Relaxed point defects in YTiSbO6 (Pna21)

Each is one defect in a periodic cell, named by the atoms that it adds and removes. Nearby atoms may have rearranged, and its site needn't be the most stable one. Unless it was free, the lattice is the bulk crystal's, which may come from another functional.

One interstitial Sb atom (O48Sb9Ti8Y8, charge +3), loosely relaxed in r2SCAN:
73
Lattice="0 5.2248 -7.3711 0 -5.2248 -7.3711 -10.9609 0 0" pbc="T T T"
Y -3.807 -0.469 -12.911
O -1.646 0.318 -12.942
Sb -6.549 0.417 -12.928
O -9.704 0.913 -12.914
O -2.395 -1.908 -11.577
O -7.786 -0.57 -11.549
O -5.15 -1.404 -11.326
O -10.739 -1.254 -11.35
Sb -9.487 0.271 -11.079
Sb -4.001 2.423 -11.103
Ti -7.085 -2.394 -11.03
Ti -1.522 -0.241 -10.891
O -3.229 0.591 -10.731
O -0.293 1.238 -10.746
O -5.789 1.465 -10.748
O -8.666 2 -10.565
O -6.829 -1.637 -9.281
Y -5.048 -0.229 -9.264
Y -10.481 -2.374 -9.217
O -3.927 -2.311 -9.172
O -1.348 -0.938 -9.211
O -9.435 -0.317 -9.207
Y -10.483 2.846 -9.201
O -3.923 2.925 -9.217
O -6.842 3.583 -9.176
O -8.775 -3.203 -7.865
O -3.26 0.551 -7.913
O -8.735 2.027 -7.83
O -3.314 -4.659 -7.709
O -5.908 -3.885 -7.664
O -0.318 -3.908 -7.703
O -5.794 1.316 -7.688
O -0.356 1.312 -7.678
Sb -7.086 -2.316 -7.484
Sb -1.503 5.001 -7.518
Ti -9.453 -4.926 -7.381
Sb -1.548 -0.23 -7.377
Ti -3.937 2.225 -7.412
Sb -7.03 2.842 -7.378
Ti -3.941 -2.782 -7.332
Ti -9.409 0.291 -7.322
O -5.311 -1.397 -7.076
O -10.768 -1.19 -7.062
O -5.234 3.765 -7.11
O -10.769 4.021 -7.091
O -2.366 -1.961 -6.875
O -7.855 -0.611 -6.879
O -2.464 3.332 -6.876
O -7.866 4.626 -6.866
O -7.239 -2.953 -5.551
O -9.707 0.96 -5.553
O -4.201 -3.464 -5.55
Y -0.523 -2.831 -5.529
Y -6.005 0.222 -5.514
O -1.651 0.391 -5.513
O -4.198 1.706 -5.538
O -7.085 2.273 -5.51
Y -0.532 2.41 -5.524
O -2.282 -1.994 -4.176
O -7.765 -0.594 -4.159
O -10.705 -1.272 -4.01
O -5.249 -1.299 -3.976
Ti -1.597 -0.275 -3.688
Sb -9.474 0.257 -3.745
Sb -3.975 2.252 -3.654
Ti -7.12 -2.28 -3.539
O -0.271 1.23 -3.391
O -5.771 1.369 -3.355
O -8.652 1.998 -3.21
O -3.169 0.574 -3.114
O -1.323 -0.964 -1.899
O -9.419 -0.319 -1.84
Y -5.036 -0.233 -1.788

One interstitial Sb atom (O48Sb9Ti8Y8, charge +4, atomic moments summing to 0.8 μB), loosely relaxed in r2SCAN:
73
Lattice="0 5.2248 -7.3711 0 -5.2248 -7.3711 -10.9609 0 0" pbc="T T T"
Y -3.747 -0.503 -12.913
O -1.633 0.319 -12.949
Sb -6.547 0.479 -12.925
O -9.688 0.912 -12.913
O -2.388 -1.912 -11.569
O -7.724 -0.529 -11.566
O -5.159 -1.378 -11.357
O -10.725 -1.248 -11.349
Sb -9.471 0.275 -11.079
Sb -4.015 2.404 -11.115
Ti -7.081 -2.407 -11.036
Ti -1.503 -0.233 -10.881
O -5.828 1.405 -10.834
O -3.229 0.588 -10.736
O -0.284 1.238 -10.746
O -8.669 2.012 -10.563
O -6.817 -1.654 -9.284
Y -5.056 -0.229 -9.268
Y -10.478 -2.369 -9.22
O -3.96 -2.321 -9.173
O -1.355 -0.942 -9.207
O -9.409 -0.318 -9.216
Y -10.485 2.847 -9.2
O -3.971 2.9 -9.218
O -6.824 3.573 -9.165
O -8.775 -3.201 -7.865
O -3.255 0.549 -7.91
O -8.732 2.044 -7.821
O -3.305 -4.652 -7.712
O -0.301 -3.908 -7.703
O -5.784 1.338 -7.685
O -0.346 1.308 -7.679
O -5.947 -3.932 -7.581
Sb -7.098 -2.304 -7.486
Sb -1.491 5.004 -7.529
Ti -9.455 -4.924 -7.383
Sb -1.538 -0.232 -7.373
Ti -3.931 2.207 -7.413
Sb -7.029 2.856 -7.358
Ti -3.927 -2.785 -7.34
Ti -9.407 0.304 -7.32
O -5.313 -1.413 -7.078
O -10.763 -1.191 -7.066
O -5.258 3.826 -7.056
O -10.76 4.024 -7.094
O -2.375 -1.972 -6.87
O -7.848 -0.601 -6.876
O -2.458 3.326 -6.895
O -7.822 4.662 -6.83
O -4.297 -3.534 -5.559
O -9.706 0.959 -5.553
O -7.254 -2.939 -5.543
Y -0.508 -2.833 -5.526
Y -6.001 0.219 -5.518
O -1.655 0.389 -5.515
O -4.2 1.718 -5.543
O -7.09 2.263 -5.503
Y -0.526 2.411 -5.524
O -2.309 -2.004 -4.194
O -7.775 -0.588 -4.159
O -10.714 -1.27 -4.009
O -5.266 -1.321 -3.976
Ti -1.606 -0.281 -3.694
Sb -9.489 0.263 -3.742
Sb -3.973 2.253 -3.661
Ti -7.144 -2.246 -3.525
O -0.279 1.23 -3.389
O -5.769 1.374 -3.353
O -8.653 2.004 -3.215
O -3.178 0.572 -3.12
O -1.332 -0.97 -1.907
O -9.405 -0.32 -1.836
Y -5.023 -0.236 -1.785

O in place of one Y atom (O49Sb8Ti8Y7, charge -1), loosely relaxed in r2SCAN:
72
Lattice="0 5.2248 -7.3711 0 -5.2248 -7.3711 -10.9609 0 0" pbc="T T T"
O -1.616 0.368 -12.898
O -9.688 0.963 -12.911
O -5.769 1.087 -12.895
O -2.258 -2.02 -11.554
O -7.853 -0.686 -11.549
O -10.709 -1.29 -11.38
O -5.216 -1.392 -11.316
Ti -7.029 -2.236 -11.107
Sb -9.462 0.234 -11.109
Ti -1.611 -0.298 -11.037
Sb -3.964 2.367 -11.013
O -0.248 1.205 -10.749
O -3.164 0.62 -10.601
O -8.617 1.956 -10.569
O -5.698 1.535 -10.472
O -6.821 -1.594 -9.267
Y -10.446 -2.416 -9.222
O -3.793 -2.218 -9.249
O -1.295 -0.946 -9.245
O -9.415 -0.353 -9.204
Y -5.016 -0.219 -9.234
Y -10.453 2.826 -9.191
O -3.801 3.002 -9.183
O -6.842 3.608 -9.16
O -5.688 -3.773 -7.973
O -3.241 0.596 -7.877
O -3.224 -4.606 -7.841
O -8.688 -3.25 -7.834
O -8.673 1.94 -7.843
O -0.314 -3.943 -7.692
O -5.808 1.286 -7.659
O -0.295 1.266 -7.676
Ti -3.909 -2.86 -7.518
Sb -6.976 -2.405 -7.531
Sb -1.553 -0.257 -7.43
Sb -1.533 4.974 -7.412
Ti -9.36 -4.995 -7.309
Ti -9.354 0.225 -7.335
Ti -3.904 2.375 -7.319
Sb -6.987 2.853 -7.326
O -5.251 -1.402 -7.103
O -10.758 -1.237 -7.083
O -5.215 3.74 -7.128
O -10.747 4.001 -7.057
O -2.386 -1.997 -6.878
O -2.318 3.239 -6.865
O -7.944 4.49 -6.885
O -7.847 -0.76 -6.834
O -9.661 0.883 -5.551
O -4.155 1.619 -5.564
O -4.437 -3.532 -5.548
O -6.794 -3.085 -5.536
Y -0.51 -2.837 -5.531
Y -5.964 0.188 -5.508
O -1.575 0.311 -5.526
O -7.07 2.174 -5.502
Y -0.488 2.351 -5.526
O -2.292 -2.031 -4.2
O -7.721 -0.705 -4.178
O -10.656 -1.302 -3.992
O -5.179 -1.338 -3.961
Sb -3.976 2.346 -3.767
Ti -1.575 -0.272 -3.651
Sb -9.388 0.228 -3.723
Ti -7.036 -2.367 -3.457
O -0.225 1.192 -3.398
O -5.669 1.329 -3.401
O -3.097 0.645 -3.181
O -8.591 1.948 -3.198
O -1.286 -0.946 -1.864
O -9.401 -0.361 -1.838
Y -4.977 -0.241 -1.81

O in place of one Y atom (O49Sb8Ti8Y7, charge -3), loosely relaxed in r2SCAN:
72
Lattice="0 5.2248 -7.3711 0 -5.2248 -7.3711 -10.9609 0 0" pbc="T T T"
O -1.525 0.285 -12.883
O -9.719 0.956 -12.914
O -2.273 -2.022 -11.518
O -7.851 -0.668 -11.547
O -10.691 -1.297 -11.367
O -5.219 -1.387 -11.283
Ti -7.027 -2.219 -11.089
Sb -9.464 0.247 -11.111
Ti -1.606 -0.297 -11.018
Sb -3.919 2.389 -10.955
O -0.249 1.219 -10.747
O -5.642 1.471 -10.632
O -8.625 1.951 -10.557
O -3.107 0.628 -10.5
Y -10.449 -2.399 -9.209
O -3.869 -2.272 -9.182
O -6.851 -1.593 -9.225
O -1.272 -0.938 -9.241
O -9.436 -0.334 -9.207
Y -5.015 -0.263 -9.212
Y -10.434 2.84 -9.204
O -6.808 3.526 -9.229
O -3.803 3.026 -9.143
O -5.897 -3.819 -8.032
O -3.206 -4.643 -7.908
O -8.761 -3.212 -7.832
O -3.267 0.601 -7.84
O -8.718 1.976 -7.847
O -0.332 -3.94 -7.688
O -5.803 1.28 -7.665
O -0.338 1.285 -7.685
Sb -7.042 -2.392 -7.434
Sb -1.575 -0.262 -7.422
Sb -7.002 2.861 -7.395
Sb -1.543 4.967 -7.42
Ti -9.374 -4.975 -7.313
Ti -4.015 -2.969 -7.308
Ti -9.386 0.259 -7.337
Ti -3.931 2.375 -7.272
O -5.276 -1.433 -7.051
O -10.749 -1.213 -7.065
O -5.232 3.734 -7.125
O -10.745 3.996 -7.07
O -2.342 -1.974 -6.898
O -7.851 -0.621 -6.897
O -2.325 3.231 -6.851
O -7.956 4.502 -6.917
O -4.892 -4.045 -6.019
O -7.152 -2.785 -5.516
Y -0.548 -2.827 -5.535
Y -5.995 0.204 -5.501
O -1.574 0.337 -5.515
O -9.687 0.932 -5.544
O -4.168 1.652 -5.519
O -7.072 2.22 -5.529
Y -0.51 2.377 -5.524
O -3.67 -3.479 -5.423
O -2.208 -1.992 -4.096
O -7.693 -0.594 -4.121
O -10.626 -1.279 -4.008
O -5.134 -1.338 -3.992
Ti -7.034 -2.447 -3.722
Sb -9.378 0.261 -3.721
Sb -3.985 2.346 -3.686
Ti -1.564 -0.247 -3.638
O -0.22 1.217 -3.384
O -5.696 1.332 -3.419
O -3.111 0.623 -3.187
O -8.606 1.992 -3.195
O -1.255 -0.947 -1.858
O -9.415 -0.331 -1.837
Y -5.065 -0.241 -1.811

O in place of one Y atom (O49Sb8Ti8Y7, charge -5), loosely relaxed in r2SCAN:
72
Lattice="0 5.2248 -7.3711 0 -5.2248 -7.3711 -10.9609 0 0" pbc="T T T"
O -1.572 0.375 -12.9
O -9.743 1.031 -12.902
O -2.231 -2 -11.543
Ti -6.947 -2.16 -11.376
O -10.712 -1.231 -11.397
O -7.915 -0.571 -11.426
O -5.042 -1.276 -11.075
Sb -9.499 0.321 -11.087
Sb -3.947 2.346 -11.114
Ti -1.602 -0.276 -11.035
O -0.274 1.279 -10.733
O -3.101 0.632 -10.577
O -5.676 1.483 -10.601
O -8.665 2.033 -10.548
O -1.25 -0.926 -9.261
O -3.727 2.959 -9.29
Y -10.391 -2.368 -9.24
O -6.783 -1.627 -9.215
O -9.478 -0.271 -9.18
Y -5.003 -0.25 -9.158
Y -10.398 2.908 -9.184
O -3.754 -2.283 -9.145
O -6.79 3.522 -9.134
O -3.198 -4.619 -7.885
O -3.21 0.582 -7.877
O -5.712 -3.832 -7.81
O -8.711 -3.174 -7.829
O -8.686 2.016 -7.841
O -0.342 -3.891 -7.706
O -0.322 1.323 -7.702
O -5.742 1.359 -7.599
Sb -6.965 -2.383 -7.441
Sb -1.525 -0.244 -7.441
Ti -3.874 2.4 -7.356
O -4.956 3.814 -7.373
Sb -1.535 4.996 -7.418
Ti -9.411 -4.883 -7.317
Ti -3.933 -2.935 -7.303
Ti -9.317 0.319 -7.335
Sb -6.947 2.916 -7.201
O -5.222 -1.38 -7.054
O -10.735 -1.207 -7.082
O -10.751 4.045 -7.059
O -8.072 4.537 -7.019
O -2.314 -1.957 -6.883
O -7.825 -0.629 -6.902
O -2.255 3.242 -6.875
O -4.073 -3.448 -5.552
O -9.824 0.873 -5.567
O -6.276 3.736 -5.567
O -7.052 -2.762 -5.5
Y -0.543 -2.77 -5.534
Y -5.973 0.19 -5.486
O -1.589 0.358 -5.536
O -4.152 1.731 -5.531
O -7.437 1.777 -5.521
Y -0.51 2.395 -5.53
O -2.221 -1.967 -4.168
O -7.702 -0.603 -4.068
O -5.15 -1.315 -3.968
O -10.631 -1.235 -4.001
Ti -7.022 -2.429 -3.659
Ti -1.555 -0.243 -3.659
Sb -9.362 0.331 -3.742
Sb -3.947 2.388 -3.678
O -0.255 1.26 -3.398
O -5.672 1.4 -3.437
O -3.1 0.642 -3.2
O -8.654 2.066 -3.24
O -1.255 -0.91 -1.865
Y -5.004 -0.263 -1.864
O -9.464 -0.242 -1.859

O in place of one Y atom (O49Sb8Ti8Y7, charge -2, atomic moments summing to 0.8 μB), loosely relaxed in r2SCAN:
72
Lattice="0 5.2248 -7.3711 0 -5.2248 -7.3711 -10.9609 0 0" pbc="T T T"
O -1.605 0.363 -12.895
O -4.805 0.564 -12.873
O -9.711 0.957 -12.913
O -2.278 -2.004 -11.551
O -7.838 -0.66 -11.518
O -10.71 -1.278 -11.377
O -5.233 -1.414 -11.29
Ti -7.038 -2.235 -11.095
Sb -9.468 0.254 -11.106
Ti -1.608 -0.283 -11.028
Sb -3.938 2.407 -10.983
O -0.259 1.222 -10.749
O -3.14 0.647 -10.565
O -5.666 1.517 -10.58
O -8.636 1.967 -10.565
O -3.809 -2.21 -9.25
Y -10.44 -2.399 -9.208
O -6.811 -1.648 -9.216
O -1.293 -0.939 -9.243
O -9.431 -0.337 -9.206
Y -5.05 -0.217 -9.242
Y -10.448 2.846 -9.203
O -3.801 3.035 -9.165
O -6.821 3.563 -9.221
O -3.224 -4.593 -7.863
O -3.252 0.605 -7.879
O -5.697 -3.787 -7.845
O -8.702 -3.231 -7.827
O -8.716 1.978 -7.846
O -0.33 -3.918 -7.685
O -5.809 1.286 -7.678
O -0.324 1.297 -7.686
Ti -3.916 -2.841 -7.524
Sb -6.99 -2.398 -7.412
Sb -1.56 -0.237 -7.43
Sb -7 2.863 -7.394
Sb -1.536 4.988 -7.418
Ti -9.357 -4.974 -7.311
Ti -9.368 0.258 -7.337
Ti -3.919 2.378 -7.313
O -5.226 -1.395 -7.078
O -10.758 -1.21 -7.073
O -5.226 3.724 -7.131
O -10.752 4.013 -7.058
O -2.372 -1.971 -6.883
O -7.835 -0.638 -6.894
O -2.334 3.259 -6.86
O -7.931 4.517 -6.903
O -4.171 1.625 -5.559
O -4.113 -3.51 -5.54
O -7.022 -2.824 -5.506
Y -0.517 -2.822 -5.528
Y -5.995 0.198 -5.509
O -1.584 0.341 -5.526
O -9.685 0.922 -5.549
O -7.072 2.216 -5.525
Y -0.504 2.376 -5.528
O -2.257 -2 -4.173
O -7.716 -0.606 -4.141
O -10.651 -1.275 -3.998
O -5.135 -1.312 -3.991
Sb -3.984 2.332 -3.758
Ti -7.043 -2.425 -3.699
Sb -9.396 0.26 -3.722
Ti -1.569 -0.247 -3.646
O -0.235 1.22 -3.39
O -5.684 1.335 -3.383
O -3.099 0.652 -3.174
O -8.62 1.99 -3.197
O -1.281 -0.93 -1.864
O -9.421 -0.328 -1.834
Y -5.054 -0.245 -1.801

O in place of one Y atom (O49Sb8Ti8Y7, charge -4, atomic moments summing to 0.9 μB), loosely relaxed in r2SCAN:
72
Lattice="0 5.2248 -7.3711 0 -5.2248 -7.3711 -10.9609 0 0" pbc="T T T"
O -1.563 0.388 -12.902
O -9.717 1.009 -12.912
O -2.224 -1.978 -11.542
O -7.883 -0.627 -11.504
O -10.692 -1.244 -11.389
Ti -7.033 -2.223 -11.197
O -5.069 -1.231 -11.127
Sb -9.47 0.298 -11.103
Sb -3.951 2.37 -11.117
Ti -1.596 -0.251 -11.033
O -0.25 1.266 -10.745
O -3.098 0.66 -10.577
O -5.679 1.505 -10.604
O -8.641 2.009 -10.564
O -1.257 -0.903 -9.256
O -3.763 2.981 -9.272
Y -10.42 -2.362 -9.217
O -3.788 -2.253 -9.17
O -6.795 -1.639 -9.231
O -9.44 -0.288 -9.199
Y -4.992 -0.227 -9.178
Y -10.422 2.885 -9.199
O -6.807 3.567 -9.19
O -3.193 -4.602 -7.882
O -3.22 0.624 -7.877
O -8.696 2.023 -7.869
O -5.711 -3.809 -7.822
O -8.702 -3.191 -7.82
O -0.311 -3.892 -7.697
O -0.32 1.327 -7.698
O -5.775 1.36 -7.598
Sb -6.968 -2.375 -7.428
Sb -1.538 -0.226 -7.437
Ti -3.879 2.429 -7.35
Sb -1.519 5.014 -7.418
Ti -9.364 -4.917 -7.313
Ti -3.931 -2.92 -7.308
Ti -9.335 0.315 -7.343
Sb -6.963 2.928 -7.314
O -5.054 3.84 -7.345
O -5.241 -1.353 -7.066
O -10.734 -1.194 -7.091
O -10.734 4.044 -7.055
O -2.316 -1.945 -6.892
O -7.827 -0.611 -6.915
O -2.275 3.271 -6.878
O -7.958 4.558 -6.922
O -4.085 -3.425 -5.56
O -9.802 0.873 -5.556
O -7.058 -2.767 -5.507
Y -0.526 -2.772 -5.534
Y -5.976 0.244 -5.495
O -1.569 0.355 -5.529
O -4.072 1.691 -5.542
O -7.594 1.851 -5.509
Y -0.508 2.401 -5.524
O -6.172 3.218 -5.482
O -2.222 -1.961 -4.161
O -7.708 -0.577 -4.104
O -10.633 -1.252 -3.989
O -5.151 -1.288 -3.99
Ti -7.022 -2.413 -3.689
Ti -1.576 -0.233 -3.652
Sb -9.386 0.3 -3.721
Sb -3.954 2.426 -3.707
O -0.24 1.249 -3.382
O -5.681 1.413 -3.442
O -3.103 0.673 -3.197
O -8.653 2.027 -3.164
O -1.255 -0.902 -1.861
Y -4.993 -0.231 -1.869
O -9.426 -0.286 -1.831

O in place of one Ti atom (O49Sb8Ti7Y8, charge -2), loosely relaxed in r2SCAN:
72
Lattice="0 5.2248 -7.3711 0 -5.2248 -7.3711 -10.9609 0 0" pbc="T T T"
Y -5.968 0.329 -12.878
O -1.566 0.362 -12.907
O -9.665 0.93 -12.919
O -2.228 -1.985 -11.56
O -7.691 -0.578 -11.517
O -5.174 -1.354 -11.402
O -10.623 -1.263 -11.389
Sb -9.384 0.269 -11.098
Sb -3.946 2.386 -11.133
Ti -7.056 -2.357 -11.008
Ti -1.543 -0.253 -11.037
O -5.429 1.197 -10.828
O -0.172 1.239 -10.763
O -2.967 0.713 -10.548
O -8.764 2.158 -10.537
O -7.267 2.301 -10.164
O -7.038 3.404 -9.272
Y -10.466 -2.387 -9.236
O -3.849 -2.219 -9.244
O -6.774 -1.677 -9.229
O -1.264 -0.929 -9.242
O -9.371 -0.341 -9.216
Y -4.971 -0.221 -9.24
Y -10.517 2.875 -9.184
O -3.93 2.932 -9.196
O -3.253 -4.632 -7.888
O -8.75 -3.231 -7.916
O -3.248 0.608 -7.86
O -5.724 -3.911 -7.801
O -8.772 1.987 -7.82
O -0.317 -3.923 -7.686
O -5.812 1.294 -7.671
O -0.347 1.302 -7.7
Ti -9.375 -4.943 -7.355
Ti -3.912 -2.862 -7.378
Sb -7.013 -2.419 -7.432
Sb -1.547 -0.239 -7.432
Sb -1.558 5.001 -7.421
Ti -9.377 0.234 -7.321
Ti -3.93 2.337 -7.341
Sb -7.06 2.783 -7.339
O -5.332 3.811 -7.15
O -5.242 -1.426 -7.092
O -10.741 -1.206 -7.075
O -10.766 4.022 -7.071
O -2.329 -1.971 -6.902
O -7.843 -0.653 -6.903
O -2.383 3.265 -6.884
O -7.849 4.56 -6.91
O -7.083 -3.063 -5.668
O -4.105 -3.518 -5.61
O -9.713 0.943 -5.573
O -4.214 1.68 -5.559
Y -0.478 -2.827 -5.52
O -1.598 0.362 -5.541
O -7.084 2.228 -5.482
Y -0.496 2.393 -5.532
Y -6.033 0.073 -5.418
O -2.189 -2.011 -4.157
O -7.675 -0.398 -4.115
O -10.677 -1.246 -4.009
O -4.896 -1.185 -4.007
Sb -3.932 2.379 -3.753
Ti -1.565 -0.258 -3.674
Sb -9.374 0.25 -3.746
O -0.206 1.221 -3.404
O -5.679 1.422 -3.357
O -3.068 0.698 -3.183
O -8.653 2.066 -3.199
O -1.322 -0.916 -1.863
Y -4.988 -0.267 -1.914
O -9.44 -0.313 -1.824

O in place of one Ti atom (O49Sb8Ti7Y8, charge -4), loosely relaxed in r2SCAN:
72
Lattice="0 5.2248 -7.3711 0 -5.2248 -7.3711 -10.9609 0 0" pbc="T T T"
O -1.551 0.352 -12.883
O -9.692 0.829 -12.916
Y -6.012 0.335 -12.811
O -2.224 -1.985 -11.553
O -7.7 -0.74 -11.557
O -10.64 -1.326 -11.378
O -5.152 -1.344 -11.373
Ti -7.064 -2.459 -11.066
Sb -9.37 0.153 -11.093
Sb -3.979 2.388 -11.102
Ti -1.559 -0.258 -11.014
O -5.508 1.254 -10.766
O -0.183 1.147 -10.724
O -8.284 1.672 -10.582
O -3.013 0.678 -10.541
Y -10.482 -2.439 -9.199
O -3.834 -2.218 -9.215
O -6.76 -1.709 -9.249
O -1.272 -0.966 -9.222
O -9.393 -0.438 -9.181
Y -4.972 -0.22 -9.23
Y -10.458 2.859 -9.249
O -3.877 2.931 -9.169
O -6.768 3.66 -9.133
O -3.217 -4.632 -7.857
O -8.742 -3.247 -7.89
O -8.719 1.988 -7.856
O -5.7 -3.911 -7.772
O -3.226 0.592 -7.847
O -0.316 -3.929 -7.651
O -5.754 1.307 -7.668
O -0.313 1.273 -7.711
Sb -6.984 2.859 -7.455
Ti -3.893 -2.888 -7.354
Sb -6.999 -2.416 -7.449
Sb -1.536 -0.26 -7.409
Sb -1.53 4.983 -7.403
Ti -9.347 -4.981 -7.333
Ti -9.353 0.256 -7.342
Ti -3.918 2.363 -7.309
O -5.225 -1.423 -7.099
O -10.739 3.998 -7.068
O -10.736 -1.219 -7.034
O -5.193 3.812 -6.979
O -2.319 -1.992 -6.864
O -7.818 -0.639 -6.919
O -2.325 3.243 -6.863
O -7.842 4.579 -6.829
O -7.069 -3.025 -5.678
O -4.128 -3.534 -5.575
O -9.707 0.941 -5.576
O -7.042 2.243 -5.557
Y -0.373 -2.848 -5.45
Y -5.984 0.097 -5.463
O -1.633 0.384 -5.54
O -4.169 1.654 -5.53
Y -0.496 2.366 -5.529
O -2.191 -2.05 -4.126
O -10.814 -1.112 -4.067
O -7.608 -0.21 -4.132
O -4.844 -1.157 -4.038
Ti -1.591 -0.269 -3.663
Sb -9.37 0.234 -3.746
Sb -3.923 2.385 -3.729
O -9.153 -2.459 -3.646
O -0.219 1.236 -3.393
O -5.644 1.418 -3.359
O -8.692 2.069 -3.187
O -3.04 0.736 -3.15
Y -5.06 -0.306 -1.888
O -1.295 -0.93 -1.846
O -9.456 -0.292 -1.827

O in place of one Ti atom (O49Sb8Ti7Y8, charge -6), loosely relaxed in r2SCAN:
72
Lattice="0 5.2248 -7.3711 0 -5.2248 -7.3711 -10.9609 0 0" pbc="T T T"
O -9.706 1.057 -13.044
Y -5.942 0.31 -12.868
O -1.59 0.363 -12.918
O -2.256 -2.033 -11.568
O -7.529 -0.762 -11.646
O -5.115 -1.386 -11.403
O -10.806 -1.305 -11.345
Ti -7.042 -2.426 -11.114
Sb -9.108 0.435 -11.067
Sb -3.961 2.337 -11.098
Ti -1.424 -0.211 -11.009
O -5.491 1.198 -10.812
O -0.442 1.327 -10.721
O -8.966 2.611 -10.693
O -3.073 0.626 -10.554
O -7.745 1.779 -10.429
Y -10.477 -2.369 -9.256
O -6.733 -1.691 -9.269
Y -4.925 -0.229 -9.273
O -3.834 -2.257 -9.224
O -1.283 -0.943 -9.192
Y -10.514 2.861 -9.184
O -3.882 2.916 -9.174
O -6.759 3.776 -9.084
O -9.353 -0.467 -9.008
O -8.71 -3.228 -7.99
O -3.239 -4.645 -7.868
O -5.691 -3.902 -7.797
O -3.224 0.592 -7.844
O -8.742 2.009 -7.837
O -0.375 -3.903 -7.723
O -5.761 1.323 -7.724
O -0.32 1.288 -7.677
Sb -7.005 -2.401 -7.48
Sb -7.007 2.868 -7.467
Ti -3.911 -2.883 -7.377
Sb -1.532 -0.246 -7.396
Sb -1.543 4.992 -7.414
Ti -9.364 -4.916 -7.315
Ti -9.346 0.242 -7.327
Ti -3.931 2.347 -7.311
O -5.219 -1.421 -7.108
O -10.775 -1.221 -6.986
O -5.189 3.8 -6.968
O -10.759 4.029 -7.048
O -2.353 -1.97 -6.87
O -7.782 -0.647 -6.863
O -2.342 3.24 -6.882
O -7.876 4.578 -6.815
O -7.069 -3.073 -5.724
O -4.114 -3.528 -5.598
O -4.18 1.598 -5.557
O -7.031 2.187 -5.593
Y -0.511 -2.842 -5.487
O -1.632 0.38 -5.522
O -9.744 0.939 -5.527
Y -0.509 2.401 -5.469
Y -6.003 0.066 -5.448
O -2.241 -1.995 -4.158
O -7.627 -0.269 -4.12
O -10.75 -1.203 -4.024
O -4.876 -1.222 -4.038
Sb -3.905 2.35 -3.754
Ti -1.569 -0.271 -3.663
Sb -9.373 0.238 -3.726
O -0.243 1.206 -3.376
O -5.631 1.387 -3.383
O -8.707 2.099 -3.254
O -3.06 0.678 -3.157
Y -5.02 -0.3 -1.91
O -1.331 -0.943 -1.85
O -9.491 -0.284 -1.828

O in place of one Ti atom (O49Sb8Ti7Y8, charge -1, atomic moments summing to 0.9 μB), loosely relaxed in r2SCAN:
72
Lattice="0 5.2248 -7.3711 0 -5.2248 -7.3711 -10.9609 0 0" pbc="T T T"
Y -5.98 0.316 -12.888
O -1.555 0.37 -12.892
O -9.636 0.936 -12.911
O -2.237 -1.974 -11.556
O -7.689 -0.59 -11.527
O -10.652 -1.299 -11.395
O -5.177 -1.341 -11.388
Sb -9.406 0.191 -11.132
Sb -3.953 2.385 -11.12
Ti -7.05 -2.378 -10.995
Ti -1.561 -0.257 -11.036
O -5.512 1.242 -10.773
O -0.113 1.24 -10.752
O -3.019 0.683 -10.555
O -8.609 2.161 -10.45
O -7.301 2.658 -10.464
O -6.994 3.426 -9.328
Y -10.479 -2.391 -9.226
O -3.853 -2.238 -9.232
O -6.78 -1.689 -9.228
O -1.269 -0.921 -9.246
O -9.36 -0.329 -9.238
Y -4.974 -0.242 -9.218
Y -10.531 2.879 -9.172
O -3.918 2.93 -9.19
O -3.248 -4.63 -7.868
O -8.752 -3.241 -7.913
O -3.25 0.606 -7.853
O -5.727 -3.918 -7.784
O -8.751 1.987 -7.837
O -0.304 -3.933 -7.678
O -5.824 1.291 -7.688
O -0.346 1.296 -7.699
Ti -9.379 -4.951 -7.369
Ti -3.912 -2.865 -7.362
Sb -7.015 -2.424 -7.429
Sb -1.549 -0.245 -7.43
Sb -1.554 4.998 -7.408
Ti -9.38 0.231 -7.319
Ti -3.925 2.332 -7.343
Sb -7.057 2.766 -7.312
O -5.353 3.799 -7.17
O -5.243 -1.43 -7.088
O -10.734 -1.207 -7.084
O -10.765 4.018 -7.063
O -2.325 -1.98 -6.895
O -7.85 -0.658 -6.902
O -2.386 3.265 -6.875
O -7.849 4.539 -6.927
O -7.082 -3.062 -5.657
O -4.129 -3.531 -5.583
O -9.713 0.949 -5.581
O -4.212 1.685 -5.557
Y -0.467 -2.822 -5.518
O -1.592 0.34 -5.535
O -7.086 2.211 -5.469
Y -0.514 2.379 -5.537
Y -6.02 0.072 -5.424
O -2.182 -2.029 -4.138
O -7.682 -0.378 -4.125
O -10.648 -1.269 -3.996
O -4.917 -1.198 -3.994
Sb -3.94 2.383 -3.751
Ti -1.575 -0.268 -3.669
Sb -9.393 0.264 -3.75
O -0.215 1.209 -3.4
O -5.68 1.42 -3.352
O -3.072 0.693 -3.184
O -8.668 2.069 -3.194
O -1.315 -0.916 -1.855
Y -4.956 -0.25 -1.901
O -9.421 -0.329 -1.828
